Relaxed point defects in AgSrYS3 (C2/m)

Each is one defect in a periodic cell, named by the atoms that it adds and removes. Nearby atoms may have rearranged, and its site needn't be the most stable one. Unless it was free, the lattice is the bulk crystal's, which may come from another functional.

S in place of one Y atom (Ag8S25Sr8Y7, charge -3), relaxed in r2SCAN:
48
Lattice="8.6657 -5.9568 -0.0279 6.7248 1.9856 8.1052 -1.9409 -7.9424 8.1331" pbc="T T T"
Sr 2.207 -1.994 0.582
Ag 8.298 -5.817 2.567
S 2.265 -4.042 2.945
S 2.228 -0.015 2.921
Y 5.013 -3.958 3.327
S 7.732 -8.047 3.942
S 7.654 -3.889 4.141
Y 10.414 -4.033 4.732
Y 1.805 -1.997 4.731
Y 1.709 -6 4.811
S 4.42 -6.043 5.188
S 4.423 -2.097 5.227
Ag 7.583 -6.031 5.643
Ag 7.558 -9.75 5.849
Ag 7.28 -1.537 5.8
S 10.165 -6.028 6.631
S 1.49 -3.981 6.643
S 1.514 -7.985 6.667
S 10.155 -2.058 6.655
Sr 4.69 -3.95 7.41
Sr 13.146 -6.005 7.52
Sr 4.421 -7.949 7.71
S 6.763 -5.993 8.064
S 15.319 -4.054 8.112
S 6.672 -9.914 8.188
S 6.771 -2.002 8.191
Sr 8.691 -11.977 8.641
Sr 8.906 -8.015 8.714
Sr 8.968 -4.005 8.65
S 2.906 -5.582 8.998
S 3.178 -10.178 9.458
S 11.943 -8.004 9.6
S 11.892 -4.076 9.609
Ag 5.495 -9.855 10.477
S 3.923 -6.68 10.464
Ag 6.267 -5.426 10.467
Ag 5.813 -2.426 10.496
S 9.041 -10.008 11.063
S 9.033 -6.004 11.061
Y 11.746 -10.212 11.414
Y 11.778 -6.035 11.48
S 6.039 -8 12.105
S 5.709 -4.016 12.486
Y 8.526 -8.029 12.964
S 11.236 -8.028 13.284
S 11.084 -11.866 13.477
Ag 5.077 -6.508 13.821
Sr 11.203 -9.982 15.685

S in place of one Y atom (Ag8S25Sr8Y7, charge +2, atomic moments summing to 0.8 μB), relaxed in r2SCAN:
48
Lattice="8.6657 -5.9568 -0.0279 6.7248 1.9856 8.1052 -1.9409 -7.9424 8.1331" pbc="T T T"
Ag 7.927 -6.33 2.289
S 2.416 -0.022 2.837
S 2.301 -3.948 2.898
Y 4.999 -3.967 3.452
S 7.808 -3.968 3.773
S 7.687 -7.892 4.217
Y 1.745 -5.98 4.745
Y 10.446 -3.895 4.805
Y 1.745 -2.06 4.811
S 4.469 -5.964 5.173
S 4.393 -2.071 5.225
Ag 7.24 -2.349 5.613
Ag 7.359 -10.379 5.705
Ag 7.496 -5.5 5.788
S 10.136 -5.939 6.571
S 1.555 -7.911 6.652
S 1.464 -4.028 6.656
S 10.251 -1.96 6.678
Sr 13.201 -5.965 7.389
Sr 4.581 -7.924 7.467
Sr 4.545 -3.916 7.537
S 6.633 -9.938 8.144
S 6.734 -1.995 8.056
S 6.644 -5.927 8.162
Sr 8.838 -0.02 8.509
Sr 8.927 -7.939 8.595
Sr 0.144 -5.939 8.626
Sr 8.919 -3.961 8.69
S 11.963 -8.013 9.58
S 11.991 -3.933 9.605
S 3.154 -9.574 9.773
S 3.101 -6.313 9.762
Ag 5.944 -1.609 10.433
Ag 6.299 -9.447 10.585
Ag 6.296 -6.495 10.572
S 9.036 -9.924 11.009
S 2.684 -7.943 10.973
S 9.052 -5.977 11.017
Y 11.767 -5.968 11.418
Y 11.739 -9.943 11.548
S 5.833 -4.032 11.886
S 5.8 -7.957 12.521
Y 8.493 -7.925 12.908
S 11.17 -11.856 13.32
S 11.266 -7.944 13.297
Ag 5.391 -5.645 13.777
Sr 11.228 -9.984 15.633
S 4.787 -5.956 16.227

S in place of one Y atom (Ag8S25Sr8Y7, charge -2, atomic moments summing to 0.8 μB), loosely relaxed in r2SCAN:
48
Lattice="8.6657 -5.9568 -0.0279 6.7248 1.9856 8.1052 -1.9409 -7.9424 8.1331" pbc="T T T"
Sr 2.218 -1.987 0.599
Ag 8.257 -5.74 2.558
S 2.264 -4.031 2.947
S 2.206 0.015 2.915
Y 4.998 -3.942 3.326
S 7.74 -8.052 3.892
S 7.631 -3.914 4.227
Y 10.423 -4.017 4.735
Y 1.818 -1.985 4.733
Y 1.721 -5.969 4.823
S 4.43 -6.042 5.191
S 4.427 -2.072 5.23
Ag 7.556 -6.184 5.655
Ag 7.536 -9.72 5.808
Ag 7.281 -1.563 5.81
S 10.14 -6.017 6.623
S 10.136 -2.033 6.647
S 1.495 -7.973 6.659
S 1.483 -3.975 6.652
Sr 4.677 -3.933 7.392
Sr 13.126 -5.993 7.526
Sr 4.422 -7.968 7.68
S 6.743 -5.97 8.077
S 15.32 -4.056 8.123
S 6.677 -9.909 8.161
S 6.765 -2 8.196
Sr 8.7 -11.971 8.626
Sr 8.972 -3.985 8.638
Sr 8.915 -8.007 8.699
S 2.953 -5.581 9.036
S 3.208 -10.152 9.469
S 11.936 -7.994 9.602
S 11.896 -4.053 9.609
Ag 5.559 -9.979 10.486
S 3.995 -6.667 10.47
Ag 6.345 -5.624 10.541
Ag 5.828 -2.448 10.482
S 9.023 -9.99 11.053
S 8.989 -5.979 11.05
Y 11.717 -10.16 11.436
Y 11.78 -6.01 11.467
S 6.003 -8.047 12.098
S 5.707 -4.025 12.443
Y 8.521 -8.017 12.96
S 11.229 -8.009 13.273
S 11.101 -11.851 13.468
Ag 5.08 -6.531 13.836
Sr 11.199 -9.974 15.686

Ag in place of one S atom (Ag9S23Sr8Y8, charge +1), loosely relaxed in r2SCAN:
48
Lattice="8.6657 -5.9568 -0.0279 6.7248 1.9856 8.1052 -1.9409 -7.9424 8.1331" pbc="T T T"
S 8.659 -5.947 0.08
Sr 2.164 -1.997 0.519
Ag 7.758 -6.329 2.379
S 2.197 -3.975 2.912
S 2.293 0.01 2.974
Y 4.814 -3.992 3.334
Ag 7.93 -3.733 3.254
S 7.609 -7.954 4.237
Y 1.691 -5.994 4.767
Y 10.583 -3.993 4.848
Y 1.656 -1.988 4.777
S 4.412 -5.965 5.161
S 4.403 -2.025 5.176
Ag 7.55 -5.388 5.447
Ag 7.563 -2.457 5.621
Ag 7.571 -10.283 5.788
S 10.175 -5.963 6.617
S 1.487 -4.002 6.635
S 10.173 -2.011 6.633
S 1.51 -7.954 6.659
Sr 4.537 -7.95 7.497
Sr 13.234 -5.99 7.523
Sr 4.56 -3.983 7.558
S 6.748 -5.969 7.95
S 6.736 -1.979 8.032
S 6.713 -9.967 8.172
Sr 8.915 -7.946 8.598
Sr 8.847 -3.995 8.642
Sr 0.294 -5.975 8.736
S 3.284 -9.964 9.637
S 11.92 -7.957 9.561
S 3.289 -5.99 9.613
S 11.908 -3.992 9.588
Ag 6.087 -9.133 10.381
Ag 5.951 -6.26 10.355
Ag 5.837 -1.803 10.437
S 8.984 -6.001 11.03
S 9.005 -9.978 11.072
Y 11.768 -9.934 11.44
Y 3.08 -7.981 11.488
Y 11.701 -5.984 11.456
S 5.802 -4.021 11.986
S 5.683 -7.908 12.452
Y 8.432 -7.968 12.893
S 11.259 -11.924 13.329
S 11.165 -7.98 13.296
Ag 5.564 -5.512 14.009
Sr 11.257 -9.937 15.73

Ag in place of one S atom (Ag9S23Sr8Y8, charge +3), loosely relaxed in r2SCAN:
48
Lattice="8.6657 -5.9568 -0.0279 6.7248 1.9856 8.1052 -1.9409 -7.9424 8.1331" pbc="T T T"
Sr 2.547 -1.987 0.518
Ag 8.153 -5.338 2.568
S 2.347 -3.939 2.844
S 2.034 0.068 2.753
Y 5.051 -3.942 3.352
S 7.627 -8.041 4.248
S 7.607 -3.667 4.472
Y 1.706 -5.904 4.655
Y 10.353 -3.896 4.73
Y 1.679 -1.966 4.716
S 4.394 -5.954 5.141
S 4.405 -1.908 5.096
Ag 7.567 -5.957 5.609
Ag 7.375 -1.264 5.737
Ag 7.72 -10.031 5.843
S 1.068 -7.899 6.533
S 10.132 -5.902 6.562
S 1.574 -3.926 6.59
S 10.209 -1.937 6.571
Sr 12.897 -6.002 7.403
Sr 4.482 -3.97 7.415
Sr 4.638 -7.914 7.549
S 6.713 -5.859 8.017
S 6.717 -10.035 8.109
S 6.745 -1.558 8.103
Sr 8.832 -3.896 8.541
Sr 8.863 -7.892 8.629
Sr 0.427 -5.812 8.651
S 11.931 -7.935 9.536
S 3.341 -9.899 9.597
S 3.262 -5.939 9.563
S 12.588 -3.93 9.621
Ag 6.291 -0.043 10.004
Ag 5.84 -2.761 10.113
Ag 5.879 -5.68 10.376
Ag 6.107 -10.398 10.454
S 9.056 -5.878 10.93
S 9.023 -9.918 11.032
Y 11.71 -9.888 11.424
Y 3.161 -7.91 11.412
Y 11.743 -5.947 11.453
S 5.853 -7.996 11.721
S 5.699 -3.919 12.231
Y 8.433 -7.878 12.772
S 11.114 -7.878 13.262
S 11.33 -11.919 13.366
Ag 5.382 -6.212 13.573
Sr 11.156 -9.799 15.574

Ag in place of one S atom (Ag9S23Sr8Y8, charge -1), loosely relaxed in r2SCAN:
48
Lattice="8.6657 -5.9568 -0.0279 6.7248 1.9856 8.1052 -1.9409 -7.9424 8.1331" pbc="T T T"
Sr 2.167 -1.99 0.526
Ag 7.794 -6.45 2.07
S 2.295 -3.952 2.951
S 2.267 0.032 2.993
Ag 7.964 -4.045 3.246
Y 5.014 -3.964 3.384
S 7.626 -7.695 4.258
Y 1.682 -5.948 4.773
Y 1.701 -1.97 4.798
Y 10.442 -3.952 4.869
S 4.397 -5.959 5.198
S 4.414 -1.987 5.195
Ag 7.64 -10.011 5.586
Ag 7.463 -2.657 5.636
Ag 7.438 -5.335 5.676
S 1.509 -7.914 6.657
S 10.238 -5.987 6.678
S 1.538 -3.975 6.665
S 10.245 -1.944 6.678
Sr 4.515 -7.925 7.523
Sr 13.202 -5.988 7.494
Sr 4.621 -3.979 7.595
Sr 4.599 -11.891 7.722
S 6.756 -9.862 7.964
S 6.725 -1.958 8.115
S 6.712 -6.006 8.167
Sr 8.925 -7.947 8.644
Sr 8.844 -3.974 8.633
Sr 8.774 -11.893 8.753
S 3.176 -9.875 9.598
S 11.951 -7.944 9.608
S 3.254 -5.961 9.637
S 11.856 -4.003 9.578
Ag 5.853 -9.549 10.298
Ag 5.972 -6.619 10.447
Ag 5.949 -1.395 10.43
S 9.048 -9.922 11.079
S 8.982 -5.971 11.052
Y 11.783 -9.914 11.478
Y 3.039 -7.937 11.487
Y 11.693 -5.954 11.465
S 5.811 -3.955 12.001
S 5.666 -8.135 12.438
Y 8.432 -7.952 12.904
S 11.171 -11.892 13.331
S 11.147 -7.949 13.306
Ag 5.707 -5.821 13.724
S 4.819 -5.988 16.101

Ag in place of one Sr atom (Ag9S24Sr7Y8, charge -1), loosely relaxed in r2SCAN:
48
Lattice="8.6657 -5.9568 -0.0279 6.7248 1.9856 8.1052 -1.9409 -7.9424 8.1331" pbc="T T T"
Sr 2.182 -1.999 0.596
Ag 7.627 -6.327 2.145
S 2.27 -0.01 2.949
S 2.265 -3.969 2.972
Y 4.993 -3.977 3.39
S 7.715 -4.077 3.917
S 7.64 -7.955 4.122
Y 1.695 -5.947 4.782
Y 10.363 -4.018 4.774
Y 1.697 -1.961 4.805
S 4.406 -5.952 5.221
S 4.424 -1.992 5.189
Ag 7.635 -2.177 5.652
Ag 7.588 -9.97 5.793
Ag 7.621 -5.889 5.804
S 10.1 -5.971 6.631
S 10.174 -2.003 6.634
S 1.504 -7.94 6.671
S 1.504 -3.96 6.681
Ag 5.82 0.01 6.724
Sr 4.532 -7.945 7.568
Sr 4.506 -3.848 7.6
S 6.698 -9.949 8.143
S -1.854 -7.894 8.132
S 6.817 -2.047 8.08
S 6.67 -5.946 8.151
Sr 8.855 -7.938 8.695
Sr 0.243 -5.933 8.744
Sr 8.918 -4.018 8.701
S 3.229 -9.942 9.595
S 11.832 -8 9.646
S 3.222 -5.965 9.617
S 11.854 -3.948 9.65
Ag 5.651 -1.448 10.175
Ag 5.762 -9.911 10.492
Ag 5.759 -5.895 10.489
S 8.988 -9.933 11.085
S 8.973 -5.964 11.066
Y 11.725 -9.937 11.508
Y 3.035 -7.963 11.5
Y 11.686 -5.973 11.458
S 5.77 -3.861 12.088
S 5.733 -7.928 12.2
Y 8.426 -7.946 12.9
S 11.145 -11.941 13.294
S 11.127 -7.966 13.344
Ag 5.698 -5.731 13.829
Sr 11.242 -10.057 15.705

Ag in place of one Y atom (Ag9S24Sr8Y7, charge -2), loosely relaxed in r2SCAN:
48
Lattice="8.6657 -5.9568 -0.0279 6.7248 1.9856 8.1052 -1.9409 -7.9424 8.1331" pbc="T T T"
Sr 2.209 -1.974 0.568
Ag 7.847 -5.898 2.372
S 2.315 -3.971 2.927
S 2.055 0.001 2.904
Y 5.048 -3.875 3.352
S 7.694 -7.964 4.095
S 7.692 -3.891 4.112
Y 10.436 -3.978 4.721
Y 1.748 -5.957 4.754
Y 1.766 -1.975 4.756
S 4.454 -5.963 5.175
S 4.414 -2.045 5.247
Ag 7.595 -10.065 5.718
Ag 7.644 -5.911 5.744
Ag 7.548 -1.756 5.774
S 1.549 -7.937 6.637
S 10.224 -5.951 6.628
S 1.505 -3.975 6.629
S 10.197 -1.992 6.618
Sr 4.571 -3.98 7.542
Sr 4.605 0.004 7.462
Sr 4.517 -7.947 7.627
S 6.755 -9.928 8.097
S 6.769 -5.962 8.111
S 6.765 -2 8.142
Sr 8.909 -7.954 8.681
Sr 0.245 -5.969 8.687
Sr 8.933 -3.976 8.667
S 3.254 -10 9.521
S 3.225 -5.864 9.473
S 11.939 -7.933 9.56
S 11.968 -3.978 9.588
Ag 5.75 -9.942 10.405
Ag 5.664 -6.071 10.403
Ag 5.789 -1.966 10.479
S 9.055 -9.949 11.029
S 9.063 -5.941 11.023
Y 11.772 -10.022 11.434
Ag 2.68 -7.9 11.393
Y 11.774 -5.961 11.459
S 5.932 -7.976 12.075
S 5.808 -4.037 12.115
Y 8.477 -7.944 12.861
S 11.161 -11.864 13.316
S 11.205 -7.953 13.274
Ag 5.622 -6.174 13.834
Sr 11.259 -9.934 15.648
S 4.802 -5.952 16.191

Ag in place of one Y atom (Ag9S24Sr8Y7, charge -1, atomic moments summing to 0.8 μB), loosely relaxed in r2SCAN:
48
Lattice="8.6657 -5.9568 -0.0279 6.7248 1.9856 8.1052 -1.9409 -7.9424 8.1331" pbc="T T T"
Sr 2.237 -1.989 0.554
Ag 7.98 -5.615 2.337
S 2.287 -3.979 2.92
S 2.014 0.024 2.885
Y 5.01 -3.88 3.369
S 7.741 -7.969 3.974
S 7.66 -3.863 4.258
Y 10.462 -3.958 4.749
Y 1.757 -5.975 4.761
Y 1.754 -1.98 4.769
S 4.464 -5.967 5.196
S 4.403 -1.996 5.224
Ag 7.589 -9.837 5.738
Ag 7.587 -6.069 5.732
Ag 7.356 -1.485 5.708
S 1.529 -7.946 6.632
S 10.202 -5.957 6.64
S 1.512 -3.97 6.633
S 10.189 -1.988 6.615
Sr 13.209 -5.962 7.498
Sr 4.562 -3.983 7.521
Sr 4.516 -7.955 7.652
S 6.755 -9.94 8.124
S 6.767 -5.968 8.128
S 6.769 -1.998 8.089
Sr 8.946 -3.97 8.65
Sr 8.92 -7.955 8.697
Sr 0.284 -5.956 8.662
S 3.266 -10.013 9.531
S 3.246 -5.889 9.502
S 11.963 -7.954 9.58
S 12.074 -3.966 9.627
Ag 5.779 -10.161 10.43
Ag 5.716 -5.848 10.436
Ag 5.826 -2.141 10.473
S 9.051 -9.946 11.029
S 9.083 -5.94 11.014
Ag 2.72 -7.988 11.309
Y 11.751 -10.036 11.456
Y 11.79 -5.962 11.484
S 5.982 -7.988 11.906
S 5.762 -4.047 12.281
Y 8.523 -7.946 12.877
S 11.192 -11.914 13.331
S 11.23 -7.947 13.278
Ag 5.4 -6.458 13.773
Sr 11.243 -9.925 15.614
S 4.815 -5.955 16.155

Sr in place of one S atom (Ag8S23Sr9Y8, charge +4), loosely relaxed in r2SCAN:
48
Lattice="8.6657 -5.9568 -0.0279 6.7248 1.9856 8.1052 -1.9409 -7.9424 8.1331" pbc="T T T"
Sr 2.68 -2.131 0.657
S 1.943 0.056 2.642
S 2.378 -4.041 2.866
Ag 7.937 -5.823 3.058
Y 5.053 -4.019 3.413
S 7.678 -8.235 3.982
S 7.532 -3.803 4.55
Y 1.658 -2.003 4.643
Y 1.712 -5.936 4.734
Y 10.186 -3.952 4.669
S 4.371 -1.955 5.109
S 4.41 -6.023 5.226
Ag 7.369 -1.255 5.745
Ag 7.387 -6.601 5.804
Ag 7.594 -9.675 6.052
S 9.979 -5.939 6.477
S 10.016 -1.98 6.518
S 0.897 -7.941 6.636
S 1.593 -3.89 6.596
Sr 12.622 -6.188 7.459
Sr 4.537 -3.983 7.472
Sr 4.712 -8.022 7.682
Sr 6.724 -13.897 8.105
S 6.742 -10.838 8.072
S 6.723 -5.955 8.1
S 6.704 -1.073 8.133
Sr 8.737 -3.892 8.522
Sr 8.909 -7.93 8.732
Sr 0.824 -5.727 8.744
S 11.855 -8.022 9.607
S 12.547 -3.971 9.568
S 3.43 -9.933 9.686
S 3.467 -5.972 9.728
Ag 5.857 -2.237 10.153
Ag 6.057 -5.323 10.404
Ag 6.08 -10.665 10.458
S 9.038 -5.889 10.977
S 9.077 -9.957 11.096
Y 3.26 -7.96 11.536
Y 11.734 -5.978 11.471
Y 11.79 -9.907 11.562
S 5.916 -8.108 11.653
S 5.77 -3.677 12.22
Y 8.394 -7.892 12.792
Ag 5.508 -6.091 13.152
S 11.07 -7.871 13.337
S 11.506 -11.968 13.564
Sr 10.767 -9.781 15.546

Sr in place of one Ag atom (Ag7S24Sr9Y8, charge +1), loosely relaxed in r2SCAN:
48
Lattice="8.6657 -5.9568 -0.0279 6.7248 1.9856 8.1052 -1.9409 -7.9424 8.1331" pbc="T T T"
Sr 2.143 -1.99 0.552
Ag 7.748 -5.938 2.274
S 2.314 -3.996 2.919
S 2.303 -0.004 2.941
Y 5.008 -3.951 3.272
S 7.778 -8.028 3.837
S 7.77 -3.886 3.853
Y 10.479 -3.922 4.704
Y 1.82 -2.035 4.728
Y 1.695 -5.955 4.775
S 4.485 -5.956 5.17
S 4.478 -2.012 5.173
Sr 7.353 -5.97 5.69
Ag 7.653 -9.737 5.761
Ag 7.695 -2.116 5.758
S 10.114 -5.961 6.566
S 10.221 -1.993 6.634
S 1.537 -7.926 6.657
S 1.546 -3.967 6.65
Sr 13.25 -5.966 7.503
Sr 4.486 -7.953 7.607
Sr 4.487 -3.971 7.615
S 6.736 -9.904 8.072
S 6.733 -2.035 8.063
S 6.688 -5.957 8.336
Sr 8.908 -7.971 8.747
Sr 0.214 -5.959 8.705
Sr 8.924 -3.957 8.737
S 11.898 -7.96 9.544
S 11.919 -3.989 9.533
S 3.233 -9.919 9.566
S 3.226 -5.953 9.621
Ag 5.791 -9.78 10.377
Ag 5.782 -2.11 10.368
Ag 5.733 -5.96 10.624
S 9.04 -9.906 11.043
S 9.031 -5.947 11.067
Y 11.721 -5.998 11.401
Y 11.751 -9.932 11.484
Y 3.077 -7.943 11.49
S 5.748 -7.993 12.244
S 5.753 -3.903 12.25
Y 8.447 -7.941 12.891
S 11.196 -11.926 13.303
S 11.176 -7.926 13.281
Ag 5.719 -5.959 13.875
Sr 11.31 -9.925 15.631
S 4.794 -5.961 16.217

Sr in place of one Y atom (Ag8S24Sr9Y7, charge -1), relaxed in r2SCAN:
48
Lattice="8.6657 -5.9568 -0.0279 6.7248 1.9856 8.1052 -1.9409 -7.9424 8.1331" pbc="T T T"
Sr 2.167 -1.989 0.565
Ag 7.816 -5.932 2.335
S 2.278 -3.984 2.929
S 2.152 0.002 2.929
Y 5.004 -3.971 3.336
S 7.683 -7.961 4.054
S 7.663 -3.939 4.082
Y 10.374 -3.962 4.728
Y 1.712 -5.96 4.765
Y 1.713 -1.985 4.761
S 4.433 -5.974 5.176
S 4.387 -2.088 5.239
Ag 7.626 -9.978 5.745
Ag 7.651 -5.96 5.738
Ag 7.609 -1.867 5.741
S 10.199 -5.954 6.624
S 1.5 -3.977 6.64
S 10.174 -1.98 6.621
S 1.538 -7.938 6.655
Sr 13.222 -5.957 7.49
Sr 4.559 -3.974 7.537
Sr 4.548 -7.946 7.565
S 6.741 -9.924 8.103
S 6.749 -5.964 8.087
S 6.734 -1.988 8.106
Sr 8.894 -7.949 8.68
Sr 0.23 -5.959 8.694
Sr 8.902 -3.972 8.658
S 3.241 -10.059 9.495
S 3.249 -5.844 9.488
S 11.918 -7.929 9.557
S 11.943 -3.996 9.564
Ag 5.775 -9.996 10.414
Ag 5.773 -5.93 10.405
Ag 5.798 -1.981 10.447
S 9.028 -9.925 11.035
S 9.035 -5.946 11.032
Y 11.739 -9.948 11.438
Y 11.749 -5.958 11.448
Sr 3.114 -7.95 11.478
S 5.937 -7.952 12.074
S 5.762 -3.996 12.159
Y 8.489 -7.94 12.885
S 11.113 -11.823 13.339
S 11.197 -7.936 13.279
Ag 5.68 -6.075 13.841
Sr 11.284 -9.933 15.645
S 4.791 -5.962 16.196

Y in place of one S atom (Ag8S23Sr8Y9, charge +3), loosely relaxed in r2SCAN:
48
Lattice="8.6657 -5.9568 -0.0279 6.7248 1.9856 8.1052 -1.9409 -7.9424 8.1331" pbc="T T T"
S 8.667 -5.749 0.272
Sr 2.158 -1.985 0.558
Ag 7.874 -6.985 2.262
S 2.176 -3.916 2.949
S 2.144 0.201 3.034
Y 4.791 -3.941 3.392
S 7.541 -7.931 4.451
Y 1.692 -5.958 4.722
Y 1.642 -1.935 4.826
Ag 7.512 -2.628 4.879
Ag 7.46 -5.307 4.999
S 4.393 -5.929 5.195
Y 10.631 -3.986 5.158
S 4.38 -1.971 5.215
Ag 7.564 -10.32 5.919
S 1.465 -7.979 6.614
S 1.485 -3.947 6.622
S 10.091 -1.941 6.717
S 10.189 -6.005 6.759
Sr 4.531 -7.906 7.49
Sr 13.146 -6.015 7.569
Sr 4.628 -3.961 7.594
S 6.736 -6.032 7.997
S 6.696 -1.896 8.1
S 6.7 -10.169 8.372
Sr 0.78 -5.951 8.548
Sr 8.89 -7.943 8.662
Sr 8.752 -3.97 8.662
S 11.851 -7.978 9.637
S 3.268 -9.891 9.675
S 3.391 -5.976 9.716
S 12.051 -3.919 9.691
Y 6.729 -11.961 10.432
Ag 5.895 -8.978 10.386
Ag 6.076 -6.179 10.442
Ag 5.834 -1.841 10.48
S 8.86 -10.162 11.132
S 8.952 -5.994 11.06
Y 11.749 -9.921 11.502
Y 11.644 -5.959 11.497
Y 3.031 -7.943 11.577
S 5.764 -3.983 12.055
S 5.63 -7.944 12.538
Y 8.388 -7.987 12.89
S 11.114 -7.976 13.335
S 11.323 -11.903 13.439
Ag 5.545 -5.51 14.08
Sr 11.023 -9.89 15.66

Y in place of one S atom (Ag8S23Sr8Y9, charge +5), relaxed in r2SCAN:
48
Lattice="8.6657 -5.9568 -0.0279 6.7248 1.9856 8.1052 -1.9409 -7.9424 8.1331" pbc="T T T"
Y 8.581 -5.958 0.066
Sr 2.725 -2.111 0.664
S 1.65 0.047 2.495
S 2.343 -4.041 2.826
Ag 7.832 -5.83 3.031
Y 4.996 -3.983 3.398
S 7.586 -8.228 4.228
Y 10.035 -3.917 4.589
S 7.432 -3.736 4.555
Y 1.573 -2.018 4.61
Y 1.694 -5.934 4.715
S 4.313 -1.942 5.085
S 4.384 -5.994 5.186
Ag 7.385 -6.245 5.759
Ag 7.463 -1.234 5.836
Ag 7.629 -10.103 6.001
S 9.979 -5.904 6.415
S 9.964 -1.998 6.526
S 1.572 -3.887 6.603
S 0.945 -7.949 6.651
Sr 12.574 -6.193 7.415
Sr 4.521 -3.999 7.485
Sr 4.65 -7.912 7.596
S 6.755 -11.214 8.07
S 6.703 -5.959 8.126
S 6.68 -0.708 8.144
Sr 8.738 -3.974 8.574
Sr 8.917 -7.917 8.706
Sr 0.859 -5.741 8.753
S 12.653 -3.963 9.499
S 11.876 -8.031 9.582
S 3.483 -9.897 9.662
S 3.455 -6.008 9.779
Ag 5.818 -1.85 10.198
Ag 5.989 -10.644 10.383
Ag 6.04 -5.75 10.533
S 9.09 -5.901 10.97
S 9.141 -9.971 11.097
Y 11.773 -5.984 11.461
Y 11.879 -9.9 11.577
Y 3.427 -7.977 11.613
S 6.022 -8.174 11.672
S 5.868 -3.705 11.973
Y 8.467 -7.904 12.775
S 11.123 -7.862 13.346
Ag 5.614 -6.076 13.331
S 11.772 -11.959 13.699
Sr 10.718 -9.764 15.499

Y in place of one S atom (Ag8S23Sr8Y9, charge -1), relaxed in r2SCAN:
48
Lattice="8.6657 -5.9568 -0.0279 6.7248 1.9856 8.1052 -1.9409 -7.9424 8.1331" pbc="T T T"
Sr 2.062 -1.837 0.572
Ag 7.666 -6.263 2.387
S 2.092 -3.819 2.936
S 2.126 0.075 2.934
Y 4.829 -3.928 3.259
S 7.564 -3.953 3.561
S 7.401 -7.812 4.428
Y 10.32 -3.887 4.693
Y 1.558 -5.836 4.793
Y 1.553 -1.865 4.804
S 4.244 -5.809 5.182
S 4.343 -1.914 5.192
Sr 7.19 -2.12 5.639
Ag 7.343 -10.203 5.758
Ag 8.044 -5.582 5.904
S 1.269 -7.817 6.644
S 9.923 -1.89 6.598
S 1.291 -3.818 6.684
Ag 10.529 -5.838 6.916
Sr 4.321 -7.804 7.507
Sr 4.197 -3.858 7.616
Y 13.221 -5.839 7.843
S 6.5 -5.778 8.036
S 6.503 -9.823 8.099
S 15.188 -3.945 8.07
S 6.459 -1.819 8.272
Sr 8.694 -11.795 8.698
Sr 8.583 -7.849 8.73
Sr 8.645 -3.845 8.807
S 11.729 -3.973 9.435
S 3.02 -9.807 9.539
S 11.762 -7.752 9.542
S 3.007 -5.839 9.579
Ag 5.585 -5.977 10.34
Ag 5.546 -9.649 10.418
Ag 5.848 -1.327 10.612
S 8.858 -9.81 11.032
S 8.851 -5.829 11.024
Y 11.553 -9.798 11.463
Y 2.887 -7.817 11.459
Y 11.556 -5.858 11.5
S 5.68 -3.822 11.855
S 5.601 -7.763 12.159
Y 8.318 -7.785 12.856
S 10.967 -7.845 13.328
S 11.072 -11.872 13.384
Ag 5.179 -5.164 13.907
Sr 11.041 -9.825 15.678

Y in place of one S atom (Ag8S23Sr8Y9, charge +2, atomic moments summing to 0.7 μB), loosely relaxed in r2SCAN:
48
Lattice="8.6657 -5.9568 -0.0279 6.7248 1.9856 8.1052 -1.9409 -7.9424 8.1331" pbc="T T T"
S 8.664 -5.762 0.285
Sr 2.156 -1.983 0.558
Ag 7.855 -6.946 2.281
S 2.186 -3.92 2.951
S 2.188 0.179 3.014
Y 4.824 -3.952 3.377
S 7.535 -7.929 4.441
Y 1.681 -5.959 4.729
Y 1.639 -1.924 4.815
Ag 7.455 -2.626 4.908
Ag 7.433 -5.312 5.027
Y 10.617 -3.982 5.128
S 4.38 -5.935 5.193
S 4.368 -1.98 5.203
Ag 7.543 -10.334 5.921
S 1.461 -7.969 6.621
S 1.485 -3.952 6.625
S 10.127 -1.944 6.718
S 10.197 -6.001 6.752
Sr 4.536 -7.922 7.499
Sr 13.169 -6.022 7.563
Sr 4.634 -3.952 7.592
S 6.73 -6.023 8.022
S 6.705 -1.906 8.109
S 6.724 -10.145 8.375
Sr 0.752 -5.949 8.552
Sr 8.888 -7.943 8.663
Sr 8.765 -3.969 8.65
S 11.868 -7.967 9.629
S 3.275 -9.895 9.667
S 3.38 -5.969 9.688
S 12.003 -3.944 9.653
Ag 5.865 -9.03 10.406
Y 6.767 -11.944 10.531
Ag 6.068 -6.206 10.452
Ag 5.849 -1.833 10.472
S 8.917 -10.12 11.12
S 8.943 -6.001 11.056
Y 11.735 -9.924 11.488
Y 11.635 -5.963 11.486
Y 3.013 -7.933 11.561
S 5.762 -3.981 12.043
S 5.627 -7.941 12.539
Y 8.374 -7.998 12.89
S 11.109 -7.969 13.326
S 11.342 -11.9 13.417
Ag 5.523 -5.481 14.091
Sr 11.078 -9.887 15.675
